Relaxed structures from a DFT study of an N vacancy near the interface of SiO2 on Si3N4

They can include metastable forms and reference structures, such as a clean host or a free molecule. Learned potentials proposed many of the starting structures, and made any amorphous part.

A periodic cell (H11N80O75Si97, charge -1), relaxed in HSE06:
263
Lattice="11.3 0 0 0 11.3 0 0.0291 0.0511 25.4063" pbc="T T T"
Si 1.061 7.936 0.001
O 6.33 10.14 0.147
Si 6.887 8.619 0.262
Si 3.24 9.724 0.317
O 10.52 10.584 0.329
O 9.03 5.909 0.374
N 1.811 6.47 0.368
N 10.737 7.867 0.457
Si 9.662 2.261 0.707
O 5.022 5.919 0.81
N 4.218 8.367 0.831
O 11.115 2.951 0.949
N 1.702 9.264 0.888
Si 1.184 2.025 1.062
Si 6.157 4.799 1.108
N 3.808 11.142 1.089
N 8.336 3.107 1.314
Si 3.508 3.836 1.341
Si 5.539 10.913 1.29
Si 10.03 6.614 1.438
N 6.299 1.042 1.62
O 2.588 2.542 1.676
N 5.117 3.515 1.737
N 9.291 0.875 1.823
N 6.651 7.959 1.847
Si 10.651 11.133 1.889
N 11.226 5.508 2.028
Si 1.546 6.133 1.992
Si 7.805 1.603 2.086
N 0.717 0.878 2.206
N 2.739 4.962 2.35
Si 5.06 8.421 2.398
N 7.14 5.281 2.452
Si 1.335 9.195 2.589
Si 5.549 2.155 2.733
Si 8.068 3.893 2.833
N 5.239 10.063 2.804
N 9.174 7.101 2.925
N 11.013 9.775 2.852
Si 3.789 11.026 2.891
Si 7.42 6.922 2.98
H 10.3 9.065 2.971
N 1.501 7.545 3.093
N 7.104 2.543 3.42
Si 11.006 4.618 3.488
H 3.64 6.914 3.506
N 2.423 10.182 3.511
N 4.339 1.269 3.638
N 0.906 3.42 3.747
N 4.435 7.498 3.714
Si 0.752 1.686 3.826
N 9.517 3.846 3.771
Si 2.41 4.236 3.865
H 9.781 1.898 4.106
N 10.502 1.26 4.405
Si 9.68 6.714 4.572
N 6.851 7.361 4.599
N 2.446 5.665 4.74
N 11.189 5.996 4.665
Si 1.373 6.917 4.745
N 2.001 1.133 4.897
N 3.459 3.52 5.006
Si 3.562 1.855 5.128
Si 1.947 10.708 5.108
H 7.415 2.48 5.232
N 8.477 5.547 5.16
Si 5.27 7.21 5.192
Si 9.064 4.007 5.504
N 0.371 10.38 5.639
Si 10.32 0.274 5.728
N 9.278 7.784 5.866
N 8.066 2.717 5.984
Si 3.33 4.982 5.981
N 4.886 5.669 6.045
Si 7.809 6.844 5.953
N 1.888 7.697 6.222
N 3.133 10.135 6.234
N 8.942 10.683 6.208
H 10.906 4.948 6.425
H 5.604 10.667 6.457
N 5.102 8.283 6.574
N 4.216 1.526 6.694
N 10.232 4.242 6.689
Si 3.392 8.521 6.815
Si 9.278 9.114 6.89
Si 4.336 11.126 7.009
N 10.776 0.846 7.251
Si 0.386 10.618 7.344
N 2.271 5.148 7.369
N 7.021 6.579 7.423
Si 5.814 5.28 7.464
Si 7.485 2.5 7.59
N 6.082 3.552 7.678
Si 1.847 6.782 7.749
N 7.734 9.24 7.764
Si 8.105 11.021 7.774
Si 6.373 8.183 7.885
N 6.797 0.887 7.962
N 10.738 9.323 7.955
N 1.686 0.176 8.069
Si 4.716 2.523 8.12
Si 10.257 3.734 8.299
N 3.191 7.668 8.329
Si 0.562 1.433 8.401
N 0.597 3.1 8.379
N 8.938 2.677 8.525
Si 1.967 4.046 8.643
N 4.248 10.847 8.731
N 3.291 3.088 8.875
N 4.912 5.529 8.869
N 0.576 6.953 8.912
Si 5.741 0.354 9.326
Si 9.336 1.108 9.264
Si 0.229 8.608 9.288
Si 2.606 10.956 9.404
Si 4.323 7.006 9.454
N 5.64 8.124 9.478
H 5.261 4.949 9.622
N 10.212 4.872 9.587
N 5.09 1.842 9.747
N 11.011 0.945 9.819
N 1.697 9.535 9.84
N 1.717 4.859 10.148
H 9.449 4.703 10.225
Si 0.241 5.751 10.189
N 6.542 10.584 10.308
Si 3.543 2.282 10.408
N 2.34 1.006 10.605
Si 8.371 10.581 10.632
N 8.476 1.128 10.709
N 10.932 8.636 10.885
Si 5.872 9.139 10.851
N 3.872 6.491 11.045
H 8.801 7.015 11.001
Si 0.562 0.791 11.284
Si 2.919 5.03 11.345
Si 1.183 9.188 11.441
N 3.633 3.472 11.7
N 11.161 6.236 11.837
Si 9.956 7.523 11.753
N 4.449 9.174 11.905
O 7.004 8.721 11.989
N 0.921 10.654 12.229
Si 8.994 1.096 12.301
Si 3.762 7.642 12.319
N 2.038 8.011 12.404
N 10.722 1.6 12.454
N 8.742 10.704 12.457
O 2.224 5.421 12.774
Si 1.14 6.618 12.927
O 5.55 4.731 12.971
Si 7.384 9.952 13.036
N 6.041 11.069 13.01
Si 4.461 3.528 13.249
N 9.596 8.14 13.309
Si 4.575 10.256 13.297
O 7.928 1.794 13.369
H 9.959 9.091 13.358
O 3.223 11.13 13.482
O 5.308 2.225 13.613
Si 1.661 10.755 13.746
N 4.65 7.078 13.768
Si 6.494 1.181 13.853
Si 5.975 5.96 13.935
O 7.445 6.702 13.923
Si 11.304 1.865 14.022
O 1.019 3.112 14.205
O 0.879 0.6 14.528
O 0.834 6.89 14.51
Si 8.386 7.931 14.503
O 3.49 3.729 14.577
N 7.5 9.393 14.668
O 1.482 9.46 14.67
N 4.811 9.598 14.904
O 10.115 2.017 15.099
Si 4.503 7.964 15.245
O 6.487 0.564 15.385
Si 2.14 3.29 15.374
O 6.124 5.18 15.361
Si 1.51 8.05 15.435
Si 6.279 10.235 15.6
O 3.03 7.673 15.822
O 9.097 7.777 15.951
O 2.357 1.88 16.201
O 1.486 4.373 16.441
O 5.596 7.441 16.356
Si 10.173 1.947 16.702
Si 6.293 6.013 16.729
O 10.48 5.831 16.839
O 0.805 8.262 16.87
O 0.048 0.982 17.236
O 8.713 1.505 17.177
Si 9.271 6.821 17.227
O 6.147 10.048 17.224
Si 1.652 0.917 17.342
Si 0.148 4.651 17.349
O 7.794 6.135 17.338
O 10.485 3.373 17.351
O 1.939 10.6 17.483
O 5.461 5.174 17.793
Si 1.206 9.266 18.085
O 4.686 2.815 18.374
Si 7.966 1.801 18.562
O 7.281 3.272 18.588
Si 5.823 10.805 18.616
O 2.249 1.603 18.691
Si 5.805 3.93 18.742
O 9.636 7.531 18.657
O 11.089 9.705 18.745
O 4.361 0.183 18.757
O 6.809 0.742 18.773
O 0.504 4.982 18.878
Si 3.809 1.667 19.107
O 2.096 8.416 19.178
Si 9.968 8.855 19.546
O 9.043 1.517 19.727
O 8.555 9.594 19.783
O 6.027 9.852 19.923
O 5.741 4.616 20.199
O 3.833 6.57 20.213
Si 0.705 4.947 20.469
Si 2.49 7.469 20.452
O 3.897 2.121 20.654
O 1.821 3.811 20.726
O 1.286 6.429 20.84
Si 7.356 9.849 20.855
Si 4.834 5.617 21.085
O 10.59 8.747 21.056
Si 8.963 0.988 21.253
O 10.637 4.54 21.295
Si 3.12 3.25 21.501
O 7.66 11.324 21.508
O 10.231 0.056 21.621
O 2.841 8.431 21.719
O 3.974 4.551 21.957
O 5.787 6.532 21.991
O 7.251 8.708 22.004
O 8.965 2.396 22.059
Si 10.83 9.95 22.147
O 1.109 10.249 22.382
Si 10.04 3.549 22.471
O 2.661 2.466 22.81
Si 6.81 7.402 22.883
O 11.292 2.695 23.007
Si 2.179 9.189 22.975
O 8.091 6.486 23.285
O 10.131 9.45 23.51
Si 1.416 2.947 23.687
O 9.332 4.334 23.698
O 1.468 4.623 23.766
O 1.273 8.134 23.812
O 3.691 6.547 24.032
O 3.223 9.806 24.066
N 6.126 7.783 24.407
Si 8.345 5.372 24.452
Si 2.556 5.504 24.605
H 9.562 1.843 24.737
O 1.521 1.889 24.907
O 6.942 4.768 25.04
Si 9.976 9.262 25.105
O 3.375 4.239 25.198
Si 4.724 7.162 25.158
O 8.459 8.875 25.37

A periodic cell (H11N80O75Si97, charge -2, net moment 1 μB), relaxed in HSE06:
263
Lattice="11.3 0 0 0 11.3 0 0.0291 0.0511 25.4063" pbc="T T T"
Si 1.051 7.927 0.009
O 6.31 10.13 0.149
Si 6.877 8.612 0.258
Si 3.229 9.712 0.331
O 10.514 10.576 0.322
O 9.021 5.906 0.368
N 1.793 6.456 0.369
N 10.724 7.855 0.452
Si 9.635 2.242 0.705
O 5.021 5.896 0.776
N 4.206 8.347 0.812
O 11.097 2.926 0.916
N 1.693 9.248 0.901
Si 1.171 2.011 1.047
Si 6.154 4.777 1.093
N 3.792 11.128 1.102
N 8.319 3.093 1.324
Si 3.496 3.826 1.337
Si 5.524 10.892 1.306
Si 10.011 6.609 1.449
N 6.288 1.02 1.634
O 2.571 2.535 1.662
N 5.106 3.495 1.722
N 9.274 0.857 1.816
N 6.641 7.94 1.829
Si 10.639 11.123 1.889
N 11.201 5.488 2.025
Si 1.521 6.113 1.995
Si 7.791 1.588 2.107
N 0.71 0.863 2.189
N 2.727 4.951 2.347
N 7.125 5.272 2.435
Si 5.046 8.387 2.383
Si 1.318 9.175 2.605
Si 5.529 2.136 2.738
Si 8.045 3.888 2.843
N 11.001 9.767 2.849
N 5.211 10.025 2.802
N 9.154 7.102 2.924
Si 3.771 11 2.908
Si 7.4 6.909 2.985
H 10.278 9.085 3.041
N 1.466 7.52 3.099
N 7.078 2.541 3.421
H 3.618 6.839 3.417
Si 10.975 4.605 3.496
N 2.407 10.153 3.534
N 4.312 1.252 3.629
N 0.884 3.408 3.723
N 4.405 7.42 3.65
Si 0.739 1.676 3.818
N 9.488 3.841 3.785
Si 2.387 4.214 3.86
H 9.793 1.947 4.135
N 10.5 1.277 4.399
Si 9.645 6.713 4.587
N 6.797 7.369 4.583
N 2.408 5.636 4.744
N 11.147 5.968 4.663
Si 1.326 6.88 4.753
N 1.976 1.109 4.885
N 3.421 3.485 5.001
Si 3.536 1.82 5.129
N 8.404 5.562 5.118
Si 5.208 7.142 5.148
Si 1.89 10.693 5.124
H 7.43 2.429 5.225
Si 8.999 4.038 5.518
Si 10.269 0.251 5.691
N 0.333 10.375 5.658
N 9.273 7.751 5.9
N 8.937 10.57 5.908
N 8.067 2.7 5.977
Si 3.283 4.94 5.989
N 4.845 5.609 6.018
Si 7.771 6.878 5.951
N 1.807 7.65 6.236
N 3.007 10.114 6.301
Si 7.188 10.822 6.271
H 10.744 5.09 6.511
N 4.965 8.214 6.498
N 4.139 1.479 6.706
H 5.387 10.491 6.742
N 10.096 4.354 6.753
Si 3.292 8.478 6.809
Si 9.166 9.172 6.865
Si 4.129 11.11 7.138
N 10.593 0.766 7.267
N 7.481 9.238 7.348
N 2.221 5.098 7.379
Si 5.781 5.23 7.438
N 6.948 6.546 7.39
Si 0.269 10.616 7.366
Si 7.456 2.404 7.566
N 6.055 3.518 7.641
Si 1.792 6.731 7.768
Si 6.25 8.146 7.765
N 6.766 0.853 7.872
N 10.619 9.312 7.981
Si 4.708 2.496 8.118
N 1.493 0.206 8.183
N 0.491 3.078 8.346
Si 10.172 3.772 8.329
N 3.132 7.638 8.334
Si 0.284 1.413 8.468
N 8.873 2.67 8.542
Si 1.899 3.968 8.641
N 4.88 5.508 8.849
N 4.106 10.876 8.836
N 3.252 3.04 8.877
N 0.519 6.925 8.93
Si 5.738 0.356 9.197
Si 0.16 8.594 9.282
Si 4.301 6.992 9.428
N 5.613 8.132 9.417
Si 2.481 10.998 9.477
H 5.249 4.942 9.603
N 5.088 1.822 9.743
N 10.144 4.856 9.669
Si 9.111 1.657 9.931
N 1.622 9.527 9.854
N 10.867 1.132 10.014
N 1.683 4.815 10.151
Si 0.206 5.717 10.21
N 6.564 10.599 10.187
Si 8.325 10.819 10.314
Si 3.537 2.26 10.417
H 9.568 4.44 10.405
N 2.296 1.021 10.695
Si 5.912 9.155 10.778
N 10.859 8.648 10.884
N 3.853 6.489 11.021
H 8.758 6.98 11.103
N 8.596 2.455 11.276
Si 2.91 5.015 11.324
Si 0.536 0.853 11.386
Si 1.122 9.196 11.45
N 3.655 3.478 11.703
Si 9.946 7.511 11.773
N 11.166 6.246 11.858
O 7.095 8.829 11.902
N 4.513 9.164 11.873
N 8.68 11.005 12.081
Si 3.763 7.653 12.28
N 0.894 10.647 12.28
N 2.035 8.025 12.39
Si 9.014 1.408 12.466
N 10.821 1.592 12.642
O 2.234 5.421 12.763
O 5.595 4.784 12.906
Si 1.16 6.621 12.923
Si 7.474 10.122 12.874
N 6.058 11.142 12.992
Si 4.518 3.581 13.23
N 9.633 8.216 13.302
Si 4.634 10.247 13.256
H 10.166 9.07 13.425
O 3.262 11.084 13.468
O 5.393 2.306 13.619
N 4.642 7.069 13.736
O 8.035 1.614 13.798
Si 1.7 10.74 13.764
Si 6.016 6.008 13.871
O 7.434 6.848 13.871
Si 6.483 1.196 13.955
Si 0.162 1.881 14.137
O 1.196 3.116 14.23
O 0.867 6.883 14.517
Si 8.396 8.056 14.459
O 1.013 0.589 14.643
O 3.604 3.803 14.617
N 7.611 9.581 14.558
O 1.513 9.44 14.684
N 4.879 9.558 14.855
O 10.303 2.161 15.215
Si 4.531 7.944 15.214
O 6.243 5.198 15.276
Si 2.262 3.343 15.421
Si 1.55 8.036 15.443
O 6.306 0.579 15.468
Si 6.303 10.242 15.561
O 3.071 7.668 15.836
O 9.058 7.831 15.933
O 2.454 1.94 16.278
O 5.633 7.414 16.316
O 1.538 4.416 16.47
Si 6.352 5.993 16.667
Si 10.273 2.019 16.799
O 10.502 5.853 16.806
O 0.847 8.254 16.883
O 8.792 1.556 17.18
Si 9.289 6.85 17.187
O 6.206 9.984 17.191
O 0.121 1.018 17.317
O 7.832 6.129 17.321
Si 1.726 0.93 17.366
Si 0.203 4.716 17.376
O 10.57 3.418 17.516
O 1.987 10.602 17.48
O 5.51 5.119 17.698
Si 1.242 9.276 18.084
O 4.728 2.8 18.378
Si 8.01 1.793 18.554
O 7.314 3.256 18.61
O 9.658 7.559 18.62
Si 5.882 10.77 18.569
O 4.43 0.169 18.739
O 6.877 0.702 18.711
O 2.311 1.567 18.743
Si 5.841 3.927 18.712
O 11.121 9.722 18.734
O 0.57 5.131 18.885
Si 3.875 1.644 19.122
O 2.111 8.431 19.198
Si 9.997 8.868 19.527
O 9.074 1.5 19.728
O 8.59 9.609 19.78
O 6.067 9.834 19.893
O 5.764 4.665 20.143
O 3.851 6.594 20.205
Si 0.747 4.982 20.477
Si 2.513 7.491 20.474
O 3.956 2.117 20.666
O 1.86 3.826 20.686
Si 7.381 9.848 20.844
O 1.329 6.447 20.91
O 10.614 8.747 21.04
Si 4.856 5.633 21.061
Si 8.978 0.987 21.256
O 10.673 4.545 21.279
Si 3.148 3.253 21.48
O 7.665 11.33 21.497
O 10.235 0.05 21.638
O 2.874 8.456 21.735
O 4.012 4.55 21.927
O 8.979 2.407 22.043
O 5.807 6.541 21.972
O 7.273 8.711 21.996
Si 10.837 9.939 22.149
O 1.113 10.246 22.385
Si 10.06 3.557 22.457
O 2.668 2.478 22.787
Si 6.821 7.406 22.878
O 11.305 2.691 22.987
Si 2.185 9.194 22.99
O 8.097 6.485 23.279
O 10.135 9.428 23.504
Si 1.425 2.949 23.675
O 9.348 4.346 23.678
O 1.468 4.624 23.745
O 1.279 8.134 23.819
O 3.678 6.538 24.019
O 3.216 9.821 24.079
Si 8.348 5.367 24.446
N 6.12 7.781 24.39
Si 2.544 5.502 24.604
H 9.515 1.838 24.73
O 1.529 1.887 24.889
O 6.948 4.748 25.021
Si 4.72 7.151 25.141
Si 9.969 9.252 25.104
O 3.355 4.23 25.192
O 8.445 8.877 25.346

A periodic cell (H11N80O75Si97, charge -2, net moment 1 μB), relaxed in HSE06:
263
Lattice="11.3 0 0 0 11.3 0 0.0291 0.0511 25.4063" pbc="T T T"
Si 0.998 7.942 0.004
Si 6.82 8.629 0.233
O 6.238 10.142 0.157
O 8.98 5.893 0.345
Si 3.172 9.713 0.336
N 1.74 6.468 0.351
N 10.667 7.871 0.442
O 10.432 10.591 0.39
O 4.981 5.889 0.747
Si 9.581 2.229 0.764
N 4.145 8.34 0.798
N 1.63 9.264 0.91
O 11.029 2.938 0.969
Si 1.098 2.022 1.119
Si 6.105 4.76 1.068
N 3.726 11.122 1.127
N 8.243 3.075 1.33
Si 3.437 3.821 1.334
Si 5.455 10.888 1.329
Si 9.961 6.607 1.421
N 6.231 1.006 1.665
O 2.517 2.535 1.701
N 5.048 3.487 1.706
N 6.58 7.947 1.797
N 9.223 0.87 1.927
N 11.158 5.5 2.006
Si 1.472 6.127 1.977
Si 10.576 11.124 1.958
Si 7.723 1.588 2.145
N 0.611 0.897 2.289
N 2.67 4.96 2.327
N 7.072 5.265 2.407
Si 4.983 8.375 2.365
Si 1.263 9.187 2.623
Si 5.461 2.141 2.742
Si 7.992 3.891 2.845
N 5.14 10.008 2.821
Si 7.338 6.905 2.933
N 9.09 7.101 2.873
N 10.942 9.763 2.913
Si 3.695 10.987 2.936
H 10.223 9.056 3.017
N 1.426 7.528 3.08
N 7.004 2.557 3.438
H 3.535 6.837 3.379
Si 10.927 4.624 3.478
N 4.258 1.239 3.637
N 4.33 7.403 3.615
N 2.312 10.179 3.577
N 0.83 3.427 3.741
N 9.454 3.843 3.754
Si 2.335 4.227 3.84
Si 0.663 1.704 3.93
H 9.681 1.705 4.356
Si 9.585 6.752 4.537
N 6.712 7.333 4.517
N 11.09 6.013 4.634
N 10.525 1.295 4.719
N 2.365 5.645 4.726
Si 1.286 6.894 4.733
N 1.93 1.126 4.955
N 3.397 3.501 4.95
Si 3.497 1.845 5.119
N 8.39 5.563 5.107
Si 5.135 7.13 5.109
H 7.38 2.535 5.199
Si 1.828 10.706 5.214
Si 9.026 4.054 5.494
N 9.112 7.855 5.738
N 8.06 2.74 5.935
Si 7.696 6.877 5.869
N 0.339 10.347 5.926
Si 10.329 0.201 5.998
Si 3.268 4.947 5.953
N 4.834 5.597 5.99
N 8.845 10.713 6.019
N 1.774 7.665 6.199
N 3.061 10.129 6.249
H 5.454 10.707 6.327
N 4.897 8.219 6.444
H 10.726 5.155 6.502
Si 7.192 10.943 6.547
N 4.19 1.55 6.667
N 10.145 4.359 6.719
Si 3.238 8.496 6.793
Si 8.968 9.174 6.824
Si 4.172 11.165 7.032
N 2.245 5.102 7.344
N 6.914 6.609 7.341
N 7.28 9.329 7.278
Si 5.777 5.27 7.423
Si 7.537 2.479 7.542
N 10.61 0.576 7.676
N 6.124 3.562 7.651
Si 1.775 6.728 7.725
Si 6.142 8.171 7.719
Si 0.38 10.27 7.717
N 6.862 0.874 7.821
N 10.1 9.134 8.022
Si 4.761 2.542 8.093
N 1.767 0.146 8.187
N 0.63 3.019 8.243
Si 10.296 3.69 8.264
N 3.115 7.617 8.288
N 9.016 2.575 8.416
Si 0.643 1.344 8.488
Si 1.979 3.987 8.616
N 4.355 10.901 8.689
N 4.887 5.559 8.834
N 0.467 6.83 8.83
N 3.351 3.095 8.873
Si 0.01 8.521 9.02
Si 5.823 0.38 9.177
Si 9.539 1.13 9.311
Si 4.268 7.037 9.427
N 5.585 8.176 9.391
Si 2.769 11.001 9.525
N 10.244 4.729 9.645
H 5.27 5.008 9.592
N 5.198 1.858 9.699
N 11.163 1.079 9.991
N 1.748 4.816 10.129
Si 0.252 5.691 10.171
N 2.447 9.555 10.175
N 6.634 10.629 10.205
Si 3.66 2.323 10.416
H 9.631 4.344 10.353
Si 8.248 11.17 10.52
N 2.476 1.103 10.714
N 11.126 8.722 10.742
N 8.566 1.592 10.797
Si 5.971 9.148 10.768
H 8.972 7.189 10.878
N 3.894 6.5 11.028
Si 2.959 5.033 11.325
Si 0.742 0.842 11.39
Si 1.393 9.233 11.356
Si 10.135 7.65 11.648
N 3.761 3.525 11.694
N 11.245 6.296 11.795
O 7.192 8.758 11.824
N 4.665 9.117 11.943
N 8.823 10.803 12.152
Si 9.152 1.236 12.326
Si 3.838 7.651 12.305
N 0.958 10.646 12.267
N 2.132 8.035 12.468
N 10.864 1.646 12.553
O 2.257 5.402 12.758
Si 1.22 6.642 12.915
Si 7.55 9.979 12.883
O 5.705 4.742 12.95
N 6.175 11.077 12.97
Si 4.594 3.56 13.231
N 9.741 8.227 13.228
Si 4.721 10.223 13.27
H 10.23 9.103 13.392
O 8.098 1.717 13.517
O 3.336 11.038 13.484
O 5.447 2.246 13.574
Si 1.756 10.726 13.743
O 7.558 6.776 13.839
N 4.736 7.044 13.763
Si 6.602 1.175 13.854
Si 6.108 5.991 13.892
Si 0.168 1.889 14.093
O 1.164 3.15 14.265
Si 8.531 7.98 14.414
O 0.898 6.878 14.514
O 1.072 0.629 14.559
O 3.643 3.74 14.596
N 7.691 9.476 14.554
O 1.495 9.478 14.721
N 4.972 9.565 14.878
O 10.277 2.058 15.163
Si 4.6 7.947 15.223
O 6.317 5.209 15.315
O 6.538 0.566 15.384
Si 2.294 3.319 15.415
Si 1.583 8.045 15.425
Si 6.421 10.228 15.539
O 3.116 7.704 15.799
O 9.197 7.764 15.884
O 2.481 1.908 16.262
O 5.675 7.423 16.357
O 1.628 4.402 16.49
Si 6.405 6.01 16.702
Si 10.3 1.965 16.754
O 10.568 5.813 16.825
O 0.895 8.227 16.885
O 8.818 1.548 17.181
Si 9.369 6.829 17.182
O 6.299 10.028 17.175
O 0.147 0.96 17.267
O 7.892 6.156 17.337
Si 1.754 0.9 17.353
O 10.643 3.368 17.437
Si 0.27 4.673 17.371
O 2.028 10.578 17.493
O 5.561 5.135 17.733
Si 1.274 9.251 18.085
O 4.742 2.808 18.413
Si 8.04 1.804 18.554
O 7.344 3.267 18.61
O 9.724 7.548 18.614
Si 5.918 10.787 18.552
O 4.458 0.176 18.713
O 6.896 0.729 18.733
O 2.323 1.56 18.728
Si 5.867 3.927 18.735
O 11.159 9.71 18.745
O 0.593 5.049 18.9
Si 3.883 1.636 19.128
O 2.125 8.398 19.21
Si 10.029 8.857 19.53
O 9.103 1.507 19.727
O 8.607 9.58 19.766
O 6.085 9.83 19.863
O 5.776 4.637 20.177
O 3.827 6.538 20.223
Si 0.741 4.939 20.495
Si 2.501 7.453 20.487
O 3.929 2.071 20.689
O 1.846 3.784 20.737
Si 7.392 9.828 20.822
O 1.307 6.416 20.914
Si 4.84 5.59 21.082
O 10.615 8.745 21.058
Si 8.98 0.978 21.247
O 10.658 4.513 21.287
Si 3.133 3.204 21.522
O 7.678 11.307 21.478
O 10.247 0.055 21.624
O 2.858 8.422 21.748
O 8.953 2.387 22.05
O 4.012 4.498 21.952
O 5.77 6.527 21.982
O 7.257 8.694 21.975
Si 10.839 9.95 22.152
O 1.117 10.252 22.371
Si 10.037 3.532 22.464
O 2.643 2.446 22.839
Si 6.789 7.402 22.868
O 11.272 2.662 23.012
Si 2.167 9.187 22.986
O 8.06 6.477 23.274
O 10.133 9.487 23.525
Si 1.388 2.927 23.712
O 9.311 4.328 23.672
O 1.417 4.608 23.747
O 1.236 8.149 23.816
O 3.628 6.528 24.007
O 3.182 9.823 24.085
Si 8.306 5.349 24.428
N 6.069 7.794 24.369
Si 2.49 5.499 24.598
H 9.486 1.779 24.801
O 1.458 1.891 24.955
O 6.905 4.728 25
Si 4.673 7.15 25.122
Si 9.918 9.28 25.115
O 3.294 4.221 25.191
O 8.386 8.904 25.309
